Relaxed point defects in In2Te3O9 (P63/m)

Each is one defect in a periodic cell, named by the atoms that it adds and removes. Nearby atoms may have rearranged, and its site needn't be the most stable one. Unless it was free, the lattice is the bulk crystal's, which may come from another functional.

One O vacancy (In12O53Te18), relaxed in HSE06:
83
Lattice="8.5641 0 -7.6804 -4.282 7.4167 -7.6804 4.282 7.4167 7.6804" pbc="T T T"
O 5.775 2.945 -9.589
Te 2.944 5.415 -9.566
Te 6.663 7.277 -9.598
O 7.416 10.935 -9.631
Te 3.118 9.584 -9.526
O 1.735 5.688 -8.195
O 7.017 6.139 -8.188
O -1.567 6.242 -8.125
O 3.942 10.442 -8.11
In 8.522 4.943 -7.367
In 4.306 12.362 -7.356
In -0.048 4.996 -7.347
O 4.516 4.376 -7.155
O 6.766 9.166 -7.2
O 8.818 11.776 -7.191
O 5.774 1.334 -7.127
O 1.399 8.753 -7.131
O 1.128 3.915 -5.756
O 7.028 4.427 -5.777
O 0.311 6.527 -5.751
O 8.867 6.453 -5.752
Te 1.856 7.591 -5.773
Te 5.617 9.41 -5.777
O 5.471 11.28 -5.772
Te 9.57 12.671 -5.762
Te 6.161 0.234 -5.698
Te 5.337 5.243 -5.747
O 2.806 11.931 -5.744
O -1.63 9.197 -4.52
O 6.779 9.156 -4.366
O 8.818 11.749 -4.355
O 5.684 1.306 -4.277
O 2.437 1.799 -4.298
O 4.534 4.385 -4.323
O 1.573 8.683 -4.312
O 10.035 8.655 -4.315
O 0.321 11.807 -4.343
In 8.568 4.833 -4.206
In -0.053 4.966 -4.178
In 4.351 12.36 -4.187
In 0.052 9.891 -3.521
In 8.542 9.871 -3.498
In 4.208 2.52 -3.439
O -0.353 3.037 -3.422
O 10.345 5.585 -3.398
O 1.721 5.669 -3.336
O -1.554 6.136 -3.326
O 7.113 6.08 -3.327
O 4.03 10.482 -3.331
O 6.105 13.092 -3.329
O 2.854 13.53 -3.301
O 8.214 3.037 -3.242
Te -1.086 2.166 -1.97
Te 11.5 5.384 -1.975
Te 2.343 14.662 -1.955
O 3.053 3.617 -1.861
Te 2.881 5.487 -1.916
Te 6.701 7.214 -1.938
O -0.357 8.341 -1.935
O 8.194 8.353 -1.909
Te 3.242 9.602 -1.916
O 1.524 10.352 -1.919
O 7.382 10.963 -1.901
O 3.778 1.02 -1.832
O 5.697 2.966 -1.838
O -0.195 3.073 -0.627
O 10.337 5.634 -0.568
O 1.725 5.732 -0.504
O 7.086 6.142 -0.488
O 3.994 10.521 -0.507
In -0.006 9.875 -0.337
In 8.535 9.887 -0.312
In 4.177 2.587 -0.221
O 4.587 4.517 0.514
O 1.473 8.699 0.545
O 6.765 9.201 0.554
Te 1.792 2.085 1.528
O 1.156 3.856 1.825
O 8.972 6.485 1.925
Te 1.832 7.539 1.937
Te 5.58 9.464 1.943
O 2.734 11.937 1.905
Te 5.4 5.327 1.96
